Relaxed point defects in MgAl2S4 (Fd-3m)

Each is one defect in a periodic cell, named by the atoms that it adds and removes. Nearby atoms may have rearranged, and its site needn't be the most stable one. Unless it was free, the lattice is the bulk crystal's, which may come from another functional.

Mg in place of one S atom (Al16Mg9S31, charge -2), relaxed in r2SCAN:
56
Lattice="0 0 10.1833 0 -10.1833 0 10.1833 0 0" pbc="T T T"
Al 10.147 -5.158 0.011
Al 2.527 -2.467 0.019
S 7.536 -10.101 0.082
S 0.104 -2.691 0.133
Mg 6.425 -3.779 1.254
Mg 2.04 -8.367 1.816
Al 2.87 -5.317 2.087
S 7.35 -7.872 2.311
S 2.393 -2.831 2.35
Al 4.838 -7.816 2.367
S 9.887 -4.975 2.442
S 5.262 -0.108 2.378
Al 7.672 -0.034 2.503
Al 10.181 -2.548 2.556
S 10.168 -0.055 2.647
S 5.117 -5.189 2.672
S 7.797 -2.385 2.654
Mg 3.789 -1.448 3.731
Mg 8.436 -6.415 3.767
Mg 1.25 -6.295 3.888
Al 2.87 -8.097 4.866
Al 10.147 -10.172 5.025
S 5.117 -7.511 4.994
S 10.032 -2.437 4.98
S 7.742 -0.153 4.957
Al 5.046 -5.063 5.12
Al 7.628 -2.52 5.101
S 9.887 -7.741 5.209
S 2.746 -4.971 5.21
S 5.234 -2.637 5.235
S 2.396 -0.172 5.245
S 7.459 -4.913 5.27
Mg 6.425 -8.928 6.404
Mg 1.263 -3.706 6.477
S 2.392 -7.833 7.352
S 0.104 -10.05 7.492
S 5.233 -4.948 7.546
S 7.529 -2.64 7.542
Al 10.181 -7.627 7.635
Al 5.097 -2.536 7.647
Al 2.527 -10.164 7.716
S 10.031 -5.203 7.746
Al 7.628 -5.082 7.663
S 4.977 -0.137 7.744
S 7.797 -7.528 7.798
S 2.65 -2.333 7.851
Mg 3.789 -6.452 8.736
Mg 8.956 -1.268 8.915
S 7.742 -5.227 10.03
S 2.396 -4.938 10.011
S 4.977 -2.439 10.046
S 5.262 -7.805 10.075
Al 7.672 -7.681 10.15
S 10.167 -7.536 10.128
S 2.664 -0.023 10.16
Al 5.087 -0.021 10.163

Mg in place of one S atom (Al16Mg9S31, charge -4), loosely relaxed in r2SCAN:
56
Lattice="0 0 10.1833 0 -10.1833 0 10.1833 0 0" pbc="T T T"
Al 5.081 -10.166 0.014
Al 0.02 -5.1 0.003
S 7.512 -10.087 0.092
S 0.099 -2.663 0.087
Mg 1.025 -9.135 1.043
Mg 6.401 -3.783 1.254
S 7.513 -7.808 2.371
S 10.141 -4.939 2.394
S 2.385 -2.652 2.388
S 5.26 -0.057 2.4
Al 10.115 -2.604 2.542
Al 7.593 -0.056 2.542
Mg 2.472 -7.609 2.585
Al 5.089 -7.561 2.614
S 7.736 -2.432 2.664
S 9.988 -0.221 2.657
Al 2.666 -5.019 2.753
S 5.177 -5.02 2.809
Mg 8.86 -6.404 3.775
Mg 3.805 -1.331 3.796
S 10.04 -2.435 4.988
S 7.763 -0.136 4.984
Al 0.021 -10.176 5.078
Al 7.652 -2.531 5.1
S 10.142 -7.784 5.239
Al 2.672 -7.417 5.168
S 5.181 -7.367 5.16
S 2.833 -4.956 5.22
Al 5.204 -5.024 5.155
S 2.379 -0.081 5.231
S 7.595 -4.925 5.253
S 5.271 -2.597 5.259
Mg 6.402 -8.926 6.396
Mg 1.249 -3.74 6.439
S 0.099 -10.091 7.516
S 2.386 -7.79 7.529
S 7.527 -2.638 7.541
Al 10.116 -7.636 7.574
Al 7.652 -5.079 7.648
S 5.271 -4.919 7.583
Al 2.541 -0.039 7.578
S 7.737 -7.515 7.747
S 10.041 -5.19 7.744
Al 5.107 -2.528 7.651
S 2.685 -2.412 7.769
S 4.988 -0.13 7.753
Mg 3.806 -6.381 8.851
Mg 8.905 -1.277 8.902
S 9.988 -7.521 9.958
S 7.762 -5.195 10.043
S 4.988 -2.425 10.048
S 2.664 -0.185 9.993
S 5.261 -7.778 10.124
Al 7.594 -7.638 10.123
S 2.38 -4.948 10.105
Al 2.541 -2.6 10.141

Mg in place of one S atom (Al16Mg9S31, charge +1, atomic moments summing to 0.3 μB), loosely relaxed in r2SCAN:
56
Lattice="0 0 10.1833 0 -10.1833 0 10.1833 0 0" pbc="T T T"
S 2.689 -10.169 0.01
Al 5.17 -10.156 0.022
Al 7.696 -7.567 0.039
S 0.016 -7.501 0.015
Al 0.03 -5.027 0.043
S 7.708 -10.04 0.139
S 5.317 -7.759 0.055
S 0.155 -2.484 0.149
Al 2.627 -2.485 0.061
Mg 0.229 -9.956 0.222
S 2.431 -4.922 0.158
Mg 6.372 -3.801 1.34
Mg 2.089 -8.18 2.004
S 5.317 -10.124 2.42
S 7.521 -7.738 2.441
S 0.108 -4.89 2.45
Al 5.082 -7.67 2.509
S 2.446 -2.63 2.457
Al 7.696 -10.139 2.612
Al 2.528 -5.049 2.609
Al 0.051 -2.481 2.624
S 0.016 -10.164 2.678
S 4.923 -5.236 2.659
S 7.831 -2.37 2.683
Mg 8.931 -6.352 3.828
Mg 3.845 -1.227 3.841
S 4.923 -7.52 4.943
S 2.657 -5.175 5.003
S 10.091 -2.361 5.025
S 7.809 -0.084 5.019
Al 2.526 -7.571 5.124
Al 5.089 -5.097 5.084
Al 7.638 -2.541 5.069
Al 0.029 -10.135 5.151
S 7.52 -4.973 5.206
S 5.209 -2.658 5.205
S 2.43 -10.023 5.257
S 0.105 -7.73 5.29
Mg 6.372 -8.839 6.378
Mg 1.311 -3.767 6.411
S 2.446 -7.722 7.547
S 5.208 -4.975 7.522
S 7.466 -2.72 7.459
Al 7.638 -5.11 7.639
Al 5.069 -2.549 7.631
Al 2.627 -10.119 7.694
S 0.154 -10.031 7.695
Al 0.05 -7.556 7.699
S 7.831 -7.496 7.809
S 10.092 -5.154 7.818
S 2.677 -2.351 7.829
S 5.024 -0.1 7.793
Mg 8.791 -1.4 8.78
Mg 3.843 -6.34 8.952
S 7.81 -5.159 10.095
S 5.024 -2.385 10.079

Mg in place of one S atom (Al16Mg9S31, charge -1, atomic moments summing to 0.4 μB), relaxed in r2SCAN:
56
Lattice="0 0 10.1833 0 -10.1833 0 10.1833 0 0" pbc="T T T"
S 5.205 -7.774 0.018
Al 10.146 -5.15 -0.001
S 7.514 -10.084 0.099
S 0.094 -2.693 0.135
Mg 6.435 -3.783 1.235
Mg 1.787 -8.551 1.632
Al 2.867 -5.169 2.115
S 7.455 -7.849 2.334
S 5.205 -10.165 2.409
S 9.935 -4.981 2.43
S 2.41 -2.789 2.351
Al 5.046 -7.723 2.46
Al 7.671 -0.028 2.512
Al 10.169 -2.56 2.556
S 10.155 -0.071 2.637
S 5.136 -5.231 2.65
S 7.77 -2.381 2.654
Mg 1.321 -6.446 3.738
Mg 3.8 -1.409 3.75
Mg 8.507 -6.374 3.809
S 7.745 -0.154 4.948
Al 2.868 -8.07 5.013
S 5.136 -7.533 4.952
S 10.034 -2.444 4.971
Al 10.146 0 5.033
S 2.751 -5.061 5.119
Al 5.049 -5.055 5.128
Al 7.624 -2.522 5.106
S 9.934 -7.753 5.203
S 5.22 -2.639 5.234
S 7.446 -4.91 5.274
S 2.387 -0.161 5.256
Mg 6.435 -8.948 6.401
Mg 1.289 -3.762 6.421
S 2.41 -7.832 7.394
S 0.094 -10.048 7.491
S 5.219 -4.949 7.543
S 7.517 -2.636 7.547
Al 10.169 -7.627 7.623
S 10.033 -5.212 7.739
Al 7.623 -5.076 7.662
Al 5.092 -2.524 7.659
Al 2.513 -0.004 7.697
S 7.77 -7.529 7.803
S 2.648 -2.356 7.827
S 4.965 -0.115 7.762
Mg 3.799 -6.433 8.774
Mg 8.939 -1.261 8.922
S 7.745 -5.235 10.029
S 2.387 -4.927 10.023
S 10.154 -7.547 10.113
S 4.964 -2.421 10.068
S 2.653 -0.047 10.136
Al 7.67 -7.672 10.155
Al 2.512 -2.487 10.18
Al 5.076 -0.002 10.181

Mg in place of one S atom (Al16Mg9S31, charge -3, atomic moments summing to 0.3 μB), loosely relaxed in r2SCAN:
56
Lattice="0 0 10.1833 0 -10.1833 0 10.1833 0 0" pbc="T T T"
Al 5.126 -10.154 0.026
Al 0.015 -5.049 0.001
S 7.551 -10.06 0.118
S 0.114 -2.618 0.11
Mg 0.922 -9.255 0.923
Mg 6.404 -3.784 1.271
S 7.501 -7.784 2.395
S 10.143 -4.926 2.399
S 2.393 -2.673 2.398
S 5.264 -0.016 2.43
Mg 2.484 -7.664 2.525
Al 5.106 -7.574 2.602
Al 2.626 -5.056 2.638
Al 10.136 -2.587 2.565
Al 7.607 -0.037 2.568
S 7.756 -2.414 2.664
S 10.021 -0.179 2.701
S 5.128 -5.073 2.755
Mg 8.845 -6.371 3.809
Mg 3.811 -1.338 3.811
S 10.049 -2.434 5.005
S 7.772 -0.132 5.002
Al 0.015 -10.18 5.129
Al 2.63 -7.535 5.128
S 5.129 -7.421 5.107
S 2.774 -5.057 5.121
Al 5.15 -5.048 5.13
Al 7.647 -2.535 5.1
S 7.552 -4.932 5.247
S 5.253 -2.623 5.249
S 10.143 -7.782 5.252
S 2.381 -0.07 5.252
Mg 6.404 -8.908 6.395
Mg 1.293 -3.772 6.407
S 2.394 -7.782 7.507
S 7.521 -2.643 7.536
S 0.115 -10.068 7.561
Al 10.136 -7.613 7.59
Al 7.646 -5.078 7.644
S 5.252 -4.93 7.555
Al 2.565 -0.029 7.602
S 10.049 -5.174 7.746
Al 5.105 -2.528 7.652
S 7.756 -7.514 7.765
S 2.68 -2.4 7.781
S 5.002 -0.12 7.767
Mg 3.812 -6.368 8.842
Mg 8.882 -1.284 8.895
S 10.021 -7.477 9.999
S 7.772 -5.176 10.047
S 2.708 -0.157 10.022
Al 7.607 -7.61 10.142
S 2.382 -4.928 10.112
S 5.001 -2.412 10.059
S 5.264 -7.749 10.165
Al 2.564 -2.577 10.153

Al in place of one S atom (Al17Mg8S31, charge +1), loosely relaxed in r2SCAN:
56
Lattice="0 0 10.1833 0 -10.1833 0 10.1833 0 0" pbc="T T T"
Al 10.156 -5.084 0.018
Al 2.528 -2.511 0
S 7.589 -10.122 0.056
S 0.116 -2.667 0.129
S 2.394 -4.955 0.218
Mg 6.305 -3.886 1.286
Mg 1.418 -8.798 1.381
Al 5.391 -8.169 2.012
S 5.361 -0.228 2.277
S 7.589 -7.829 2.35
S 2.364 -2.49 2.449
S 0.074 -4.939 2.461
Al 10.15 -2.507 2.545
Al 7.731 -0.103 2.48
S 4.727 -5.14 2.726
Al 2.397 -4.763 2.678
S 7.781 -2.498 2.651
S 10.1 -0.077 2.659
Al 3.438 -7.257 2.928
Mg 8.852 -6.342 3.836
Mg 3.81 -1.183 3.889
S 7.725 -0.115 4.918
S 4.729 -7.451 5.042
S 10.025 -2.387 4.966
Al 10.153 -10.161 5.094
S 2.546 -5.097 5.079
Al 4.994 -5.056 5.123
Al 7.609 -2.551 5.082
S 2.391 -9.959 5.224
S 0.071 -7.718 5.241
S 7.435 -4.984 5.198
S 5.176 -2.664 5.198
Al 2.394 -7.498 5.412
Mg 6.306 -8.893 6.292
Mg 1.151 -3.729 6.451
S 0.117 -10.05 7.51
S 5.175 -4.98 7.515
S 7.497 -2.686 7.493
Al 7.608 -5.097 7.633
Al 5.061 -2.586 7.591
Al 2.529 -10.18 7.668
S 2.363 -7.731 7.686
Al 10.149 -7.635 7.672
S 7.78 -7.529 7.683
S 4.96 -0.184 7.666
S 10.024 -5.214 7.793
S 2.624 -2.401 7.779
Mg 8.943 -1.327 8.851
Mg 3.81 -6.293 8.993
S 5.36 -7.904 9.953
S 4.959 -2.513 9.994
Al 5.17 -0.155 10.025
Al 7.73 -7.698 10.078
S 10.1 -7.519 10.103
S 7.728 -5.26 10.069
S 2.716 -0.091 10.088

Al in place of one S atom (Al17Mg8S31, charge +3), relaxed in r2SCAN:
56
Lattice="0 0 10.1833 0 -10.1833 0 10.1833 0 0" pbc="T T T"
Al 5.164 -10.156 0.024
S 2.655 -10.141 0.039
Al 7.707 -7.57 0.046
S 0.037 -7.525 0.041
Al 0.025 -5.022 0.021
Al 2.606 -2.469 0.049
Mg 0.155 -10.032 0.144
S 7.697 -10.031 0.148
S 0.144 -2.479 0.147
S 5.286 -7.755 0.167
S 2.426 -4.897 0.166
Mg 6.379 -3.802 1.318
Al 1.817 -8.347 1.831
S 5.286 -10.012 2.425
S 0.167 -4.896 2.422
S 7.667 -7.725 2.456
Al 2.551 -4.821 2.549
S 2.455 -2.515 2.458
Al 7.707 -10.134 2.609
Al 5.364 -7.627 2.552
S 4.901 -5.28 2.63
Al 0.045 -2.474 2.606
S 0.037 -10.14 2.652
S 7.825 -2.354 2.668
Mg 9.017 -6.303 3.877
Mg 3.877 -1.163 3.875
S 4.901 -7.55 4.899
S 2.629 -5.285 4.894
S 10.094 -2.369 5.003
S 7.814 -0.089 5.004
Al 5.081 -5.098 5.082
Al 7.628 -2.554 5.057
Al 0.025 -10.158 5.154
S 7.5 -4.993 5.186
S 5.185 -2.677 5.19
S 2.426 -10.012 5.284
S 0.168 -7.758 5.284
Al 2.552 -7.63 5.357
Mg 6.379 -8.86 6.378
Mg 1.324 -3.803 6.376
S 7.44 -2.74 7.437
S 5.183 -4.99 7.502
Al 7.626 -5.119 7.626
Al 5.055 -2.549 7.63
Al 2.606 -10.132 7.711
S 0.144 -10.032 7.7
S 2.455 -7.723 7.662
Al 0.045 -7.573 7.707
S 7.825 -7.509 7.826
S 10.092 -5.177 7.81
S 2.66 -2.352 7.829
S 5.004 -0.085 7.813
Mg 8.749 -1.426 8.753
Mg 3.876 -6.306 9.015
S 7.814 -5.175 10.09
S 5.003 -2.366 10.095

Al in place of one S atom (Al17Mg8S31, charge +5), loosely relaxed in r2SCAN:
56
Lattice="0 0 10.1833 0 -10.1833 0 10.1833 0 0" pbc="T T T"
S 7.544 -10.142 0.041
S 5.21 -7.814 0.095
S 0.132 -2.724 0.182
S 2.41 -5.053 0.293
Mg 0.902 -9.289 0.895
Mg 6.456 -3.753 1.156
S 7.697 -7.954 2.229
S 5.21 -10.087 2.369
Al 5.464 -7.785 2.398
Al 3.104 -4.648 2.392
S 9.927 -5.052 2.493
S 2.407 -2.564 2.487
Al 7.642 -0.143 2.475
Al 10.12 -2.534 2.601
S 5.224 -5.315 2.663
S 7.743 -2.473 2.702
S 10.068 -0.168 2.698
Mg 8.198 -6.399 3.786
Mg 3.856 -1.189 3.864
Al 0.73 -6.154 4.028
S 2.63 -5.468 4.715
S 5.223 -7.52 4.868
S 7.771 -0.144 4.929
S 10.104 -2.439 4.989
S 2.409 -9.891 5.13
S 9.929 -7.689 5.131
Al 5.409 -5.037 5.146
Al 7.626 -2.473 5.14
Al 10.152 -0.073 5.083
S 5.167 -2.704 5.186
S 7.65 -4.838 5.345
Al 3.103 -7.791 5.534
Mg 6.456 -9.026 6.431
Mg 1.308 -3.796 6.387
S 0.133 -10.001 7.459
S 5.166 -4.998 7.479
S 7.465 -2.646 7.536
S 2.407 -7.696 7.618
Al 10.12 -7.583 7.649
Al 5.063 -2.558 7.625
S 7.743 -7.48 7.711
S 10.104 -5.195 7.743
Al 7.626 -5.043 7.71
S 2.653 -2.438 7.745
S 4.924 -0.135 7.716
Al 2.529 -0.03 7.661
Mg 8.96 -1.341 8.842
Mg 3.856 -6.32 8.994
Al 7.641 -7.709 10.041
S 10.068 -7.485 10.015
S 7.771 -5.255 10.039
S 4.923 -2.467 10.048
S 2.693 -0.146 10.037
Al 10.153 -5.1 10.108
Al 5.132 -0.064 10.119
Al 2.528 -2.522 10.153

Al in place of one S atom (Al17Mg8S31, charge -1, atomic moments summing to 0.8 μB), loosely relaxed in r2SCAN:
56
Lattice="0 0 10.1833 0 -10.1833 0 10.1833 0 0" pbc="T T T"
S 5.293 -7.784 0.004
Al 0.007 -5.068 0.009
S 7.554 -10.076 0.102
S 2.409 -4.944 0.099
S 0.123 -2.647 0.113
Mg 1.144 -9.077 1.101
Mg 6.353 -3.827 1.282
S 5.295 -10.174 2.395
S 7.532 -7.78 2.398
S 0.058 -4.921 2.435
S 2.412 -2.633 2.422
Al 5.161 -7.696 2.471
Al 7.641 -0.05 2.537
Al 2.67 -7.574 2.635
Al 10.156 -2.549 2.55
S 4.981 -5.169 2.696
Al 2.509 -4.999 2.657
S 7.764 -2.45 2.665
S 10.034 -0.147 2.675
Mg 8.891 -6.363 3.818
Mg 3.821 -1.252 3.831
S 4.985 -7.477 5.003
S 10.043 -2.411 4.982
S 7.762 -0.122 4.975
Al 0.007 -10.17 5.112
S 2.692 -5.07 5.095
Al 5.098 -5.091 5.091
Al 7.632 -2.541 5.09
S 2.404 -10.097 5.243
Al 2.488 -7.509 5.171
S 7.521 -4.958 5.221
S 5.228 -2.653 5.217
S 0.037 -7.748 5.271
Mg 6.352 -8.892 6.347
Mg 1.232 -3.763 6.412
S 0.122 -10.067 7.535
S 2.407 -7.752 7.536
S 5.226 -4.963 7.528
S 7.516 -2.667 7.514
Al 10.149 -7.63 7.634
Al 7.633 -5.089 7.64
Al 5.095 -2.552 7.627
Al 2.559 -0.021 7.618
S 7.757 -7.513 7.737
S 4.989 -0.135 7.738
S 10.046 -5.195 7.768
S 2.675 -2.426 7.76
Mg 3.818 -6.352 8.925
Mg 8.906 -1.292 8.889
S 10.035 -7.5 10.034
S 4.99 -2.436 10.044
S 2.706 -0.156 10.02
Al 7.639 -7.64 10.133
S 7.763 -5.202 10.059
Al 2.561 -2.559 10.161
Al 5.135 -0.011 10.167

Al in place of one S atom (Al17Mg8S31, charge -3), loosely relaxed in r2SCAN:
56
Lattice="0 0 10.1833 0 -10.1833 0 10.1833 0 0" pbc="T T T"
Al 5.069 -10.15 0.028
Al 0.017 -5.101 0.004
S 7.505 -10.074 0.105
S 0.102 -2.66 0.091
Mg 1.149 -9.017 1.165
Mg 6.399 -3.786 1.251
S 7.486 -7.784 2.393
S 10.164 -4.923 2.396
S 2.396 -2.705 2.386
S 5.255 -0.005 2.42
Al 10.127 -2.586 2.536
Al 7.598 -0.043 2.543
Al 2.603 -7.57 2.616
Al 5.069 -7.546 2.63
Al 2.636 -5.105 2.63
S 7.743 -2.425 2.665
S 10 -0.191 2.656
S 5.143 -5.044 2.775
Mg 8.877 -6.385 3.792
Mg 3.798 -1.326 3.791
S 10.041 -2.433 4.982
S 7.766 -0.139 4.983
Al 0.019 -10.173 5.08
Al 2.632 -7.537 5.079
S 5.143 -7.403 5.136
S 2.781 -5.042 5.136
Al 5.15 -5.037 5.144
Al 7.647 -2.538 5.099
S 7.567 -4.934 5.247
S 10.165 -7.779 5.258
S 5.253 -2.611 5.254
S 2.388 -0.056 5.252
Mg 6.4 -8.927 6.391
Mg 1.264 -3.779 6.4
S 0.104 -10.089 7.521
S 2.396 -7.793 7.475
S 7.529 -2.639 7.539
Al 10.127 -7.644 7.595
Al 7.645 -5.079 7.644
S 5.251 -4.923 7.57
Al 2.541 -0.044 7.6
S 10.04 -5.198 7.745
Al 5.104 -2.524 7.655
S 7.744 -7.512 7.752
S 2.68 -2.422 7.76
S 4.983 -0.122 7.761
Mg 3.799 -6.387 8.852
Mg 8.903 -1.264 8.916
S 10.002 -7.526 9.991
S 7.765 -5.195 10.042
S 2.652 -0.169 10.009
Al 7.599 -7.636 10.135
S 2.39 -4.929 10.129
Al 2.539 -2.577 10.137
S 4.981 -2.416 10.056
S 5.256 -7.758 10.175

Al in place of one S atom (Al17Mg8S31, charge +2, atomic moments summing to 0.3 μB), loosely relaxed in r2SCAN:
56
Lattice="0 0 10.1833 0 -10.1833 0 10.1833 0 0" pbc="T T T"
Al 0.015 -5.005 0.038
Al 2.628 -2.469 0.009
S 7.724 -10.029 0.15
S 5.313 -7.78 0.088
Al 7.707 -7.576 0.053
S 0.048 -7.492 0.067
S 0.156 -2.474 0.142
Mg 0.258 -9.958 0.222
S 2.417 -4.9 0.172
Mg 6.369 -3.816 1.337
Al 1.994 -8.05 2.133
S 5.314 -10.092 2.399
S 0.129 -4.848 2.444
S 2.457 -2.527 2.444
Al 5.18 -7.708 2.472
S 7.563 -7.724 2.455
Al 7.708 -10.126 2.602
S 4.864 -5.296 2.616
Al 2.509 -4.844 2.587
Al 0.05 -2.438 2.609
S 0.048 -10.114 2.688
S 7.831 -2.351 2.662
Mg 8.998 -6.347 3.832
Mg 3.861 -1.171 3.865
S 4.863 -7.563 4.883
S 2.626 -5.237 4.942
Al 7.632 -2.558 5.048
S 10.082 -2.358 5.01
S 7.803 -0.087 5.004
Al 5.083 -5.121 5.058
Al 0.014 -10.141 5.175
S 7.509 -5.007 5.172
S 5.199 -2.688 5.168
S 2.416 -10.007 5.279
S 0.126 -7.736 5.332
Al 2.506 -7.592 5.331
Mg 6.369 -8.842 6.362
Mg 1.289 -3.799 6.38
S 7.469 -2.742 7.437
S 5.199 -5.011 7.491
Al 7.632 -5.129 7.622
Al 5.078 -2.574 7.604
Al 2.627 -10.17 7.71
S 0.155 -10.037 7.706
S 2.457 -7.735 7.65
Al 0.049 -7.571 7.741
S 7.83 -7.517 7.827
S 10.082 -5.169 7.822
S 2.687 -2.402 7.777
S 5.032 -0.118 7.773
Mg 8.774 -1.404 8.775
Mg 3.86 -6.315 9.008
S 7.803 -5.174 10.093
S 5.032 -2.406 10.061
S 2.701 -0.043 10.137
Al 5.154 0 10.179

Al in place of one S atom (Al17Mg8S31, charge +4, atomic moments summing to 0.4 μB), relaxed in r2SCAN:
56
Lattice="0 0 10.1833 0 -10.1833 0 10.1833 0 0" pbc="T T T"
Al 5.183 -10.149 0.03
Al 0.03 -4.998 0.029
Mg 0.064 -10.116 0.062
S 2.619 -10.098 0.082
S 7.686 -10.036 0.143
S 0.08 -7.56 0.081
Al 7.671 -7.568 0.055
S 0.141 -2.491 0.143
Al 2.612 -2.507 0.055
S 5.273 -7.75 0.189
S 2.43 -4.904 0.19
Mg 6.39 -3.791 1.32
Al 1.608 -8.572 1.607
S 5.273 -9.99 2.429
S 0.191 -4.906 2.428
S 7.696 -7.726 2.453
S 2.453 -2.483 2.455
S 0.08 -10.099 2.619
Al 7.671 -10.124 2.611
Al 5.419 -7.604 2.575
S 4.909 -5.27 2.636
Al 2.574 -4.761 2.573
Al 0.054 -2.506 2.61
S 7.847 -2.33 2.66
Mg 9.026 -6.29 3.889
Mg 3.889 -1.155 3.889
S 4.909 -7.543 4.909
S 2.634 -5.277 4.903
S 10.103 -2.351 4.994
S 7.829 -0.076 4.993
Al 5.09 -5.091 5.089
Al 7.63 -2.551 5.05
Al 0.029 -10.149 5.181
S 7.506 -4.993 5.187
S 5.185 -2.674 5.187
S 2.429 -9.99 5.275
S 0.191 -7.751 5.273
Al 2.574 -7.606 5.418
Mg 6.39 -8.859 6.388
Mg 1.322 -3.792 6.387
S 7.428 -2.756 7.423
S 5.185 -4.993 7.506
Al 7.629 -5.128 7.628
Al 5.051 -2.55 7.63
Al 2.612 -10.125 7.672
S 0.141 -10.035 7.688
S 2.453 -7.725 7.696
Al 0.054 -7.569 7.673
S 7.847 -7.519 7.85
S 10.103 -5.184 7.827
S 2.656 -2.331 7.849
S 4.996 -0.076 7.829
Mg 8.721 -1.455 8.724
Mg 3.889 -6.291 9.024
S 7.829 -5.186 10.103
S 4.996 -2.35 10.104

Al in place of one S atom (Al17Mg8S31, charge -2, atomic moments summing to 0.4 μB), loosely relaxed in r2SCAN:
56
Lattice="0 0 10.1833 0 -10.1833 0 10.1833 0 0" pbc="T T T"
Al 5.103 -10.174 0.005
S 5.278 -7.753 0.001
Al 0.021 -5.086 0.012
S 7.526 -10.071 0.109
S 0.118 -2.649 0.111
Mg 1.179 -9.063 1.172
Mg 6.417 -3.784 1.245
S 5.265 -10.137 2.403
S 7.523 -7.779 2.392
S 0.021 -4.924 2.408
S 2.419 -2.676 2.407
Al 5.133 -7.561 2.472
Al 7.62 -0.036 2.547
Al 2.626 -7.519 2.647
Al 2.639 -5.054 2.635
Al 10.148 -2.574 2.551
S 5.15 -5.088 2.732
S 7.756 -2.419 2.668
S 10.026 -0.169 2.682
Mg 8.886 -6.357 3.803
Mg 3.811 -1.264 3.807
S 5.008 -7.464 4.995
S 10.033 -2.439 4.99
S 7.754 -0.132 4.984
Al 2.454 -7.554 5.124
S 2.739 -5.072 5.132
Al 5.119 -5.081 5.113
Al 7.63 -2.543 5.097
Al 0.001 -0.008 5.11
S 7.54 -4.954 5.242
S 5.232 -2.636 5.229
S 10.155 -7.775 5.288
S 2.378 -0.007 5.27
Mg 6.347 -8.889 6.336
Mg 1.255 -3.78 6.412
S 0.106 -10.085 7.54
S 2.387 -7.786 7.504
S 5.244 -4.953 7.541
S 7.519 -2.653 7.527
Al 10.124 -7.65 7.634
Al 7.642 -5.089 7.642
Al 5.1 -2.537 7.635
Al 2.546 -0.044 7.617
S 4.985 -0.12 7.747
S 7.734 -7.523 7.75
S 10.042 -5.208 7.761
S 2.68 -2.426 7.768
Mg 3.798 -6.364 8.869
Mg 8.898 -1.282 8.912
S 10.034 -7.529 10.032
S 7.777 -5.206 10.044
S 4.993 -2.425 10.047
S 2.685 -0.161 10.021
Al 7.632 -7.642 10.136
S 2.401 -4.929 10.178
Al 2.556 -2.572 10.152

Al in place of one Mg atom (Al33Mg15S64, charge +1), relaxed in r2SCAN:
112
Lattice="10.1833 -10.1833 0 10.1833 0 10.1833 0 -10.1833 10.1833" pbc="T T T"
S 7.513 -7.756 2.428
S 2.426 -2.669 2.428
S 10.132 -10.234 2.597
Al 5.083 -7.633 2.55
Al 2.549 -5.099 2.55
S 4.971 -5.211 2.666
Mg 8.906 -6.36 3.822
Mg 3.822 -1.276 3.822
S 10.077 -12.58 4.944
S 7.786 -10.289 4.944
S 4.972 -7.518 4.973
S 2.665 -5.21 4.973
Al 7.645 -12.721 5.085
Al 10.203 -10.163 5.117
Al 12.708 -7.658 5.117
Al 2.549 -7.633 5.084
Al 5.093 -5.089 5.093
Al 7.635 -2.547 5.094
S 12.61 -10.065 5.214
S 10.301 -7.755 5.214
S 7.516 -4.971 5.212
S 5.212 -2.666 5.212
Mg 11.45 -14.002 6.366
Mg 6.363 -8.916 6.366
S 7.515 -12.851 7.517
S 10.306 -10.06 7.523
S 2.427 -7.756 7.514
S 12.605 -7.76 7.523
S 5.213 -4.97 7.516
S 7.516 -2.667 7.517
Al 7.645 -15.283 7.647
Al 5.083 -12.721 7.647
Al 12.733 -10.187 7.646
Al 10.179 -7.633 7.646
Al 7.635 -5.09 7.636
Al 5.093 -2.547 7.636
S 10.077 -15.425 7.788
S 12.849 -12.609 7.757
S 4.941 -10.289 7.788
S 15.154 -10.303 7.758
S 7.757 -7.517 7.757
S 10.062 -5.211 7.757
Mg 8.91 -11.456 8.91
Mg 3.822 -6.36 8.906
Mg 14.002 -6.364 8.91
Mg 8.906 -1.276 8.906
S 10.132 -17.771 10.134
S 7.786 -15.424 10.078
S 4.942 -12.58 10.078
S 15.155 -12.61 10.064
S 12.848 -10.302 10.064
S 2.595 -10.233 10.134
S 10.063 -7.518 10.064
S 7.756 -5.21 10.064
Al 10.204 -15.25 10.205
Al 12.733 -12.721 10.18
Al 5.116 -10.162 10.205
Al 15.267 -10.187 10.18
Al 17.796 -7.658 10.205
Al 7.645 -7.633 10.18
Al 10.179 -5.099 10.18
Al 12.708 -2.57 10.205
S 12.611 -15.152 10.302
S 10.306 -12.843 10.306
S 7.522 -10.06 10.306
S 17.697 -10.066 10.302
S 5.214 -7.755 10.302
S 15.389 -7.76 10.306
S 12.606 -4.977 10.306
S 10.3 -2.668 10.302
Al 11.456 -19.094 11.458
Mg 6.364 -14.002 11.451
Mg 16.547 -14.002 11.463
Mg 11.456 -8.91 11.457
S 10.302 -15.15 12.611
S 12.606 -12.843 12.607
S 5.216 -10.064 12.611
S 15.389 -10.061 12.607
S 7.522 -7.759 12.607
S 10.306 -4.976 12.607
Al 12.708 -15.249 12.709
Al 10.179 -12.721 12.733
Al 7.645 -10.187 12.733
Al 17.795 -10.163 12.709
Al 5.116 -7.658 12.709
Al 10.203 -2.571 12.709
S 12.779 -17.77 12.78
S 15.125 -15.424 12.835
S 7.757 -12.609 12.849
S 17.97 -12.58 12.835
S 10.062 -10.303 12.85
S 12.849 -7.517 12.85
Mg 14.002 -11.457 14.003
Mg 8.909 -6.363 14.003
S 15.126 -17.715 15.127
S 12.835 -15.423 15.127
S 10.063 -12.61 15.156
S 7.756 -10.303 15.156
Al 15.267 -15.283 15.268
Al 10.179 -10.187 15.267
S 17.699 -15.154 15.397
S 15.396 -12.85 15.397
S 12.606 -10.061 15.389
S 10.305 -7.759 15.389
Mg 16.548 -19.088 16.549
Mg 11.462 -14.001 16.549
S 15.397 -15.153 17.7
S 10.302 -10.065 17.697
Al 12.708 -10.162 17.796
Al 10.204 -7.658 17.796
S 17.97 -17.715 17.971
S 12.835 -12.579 17.971
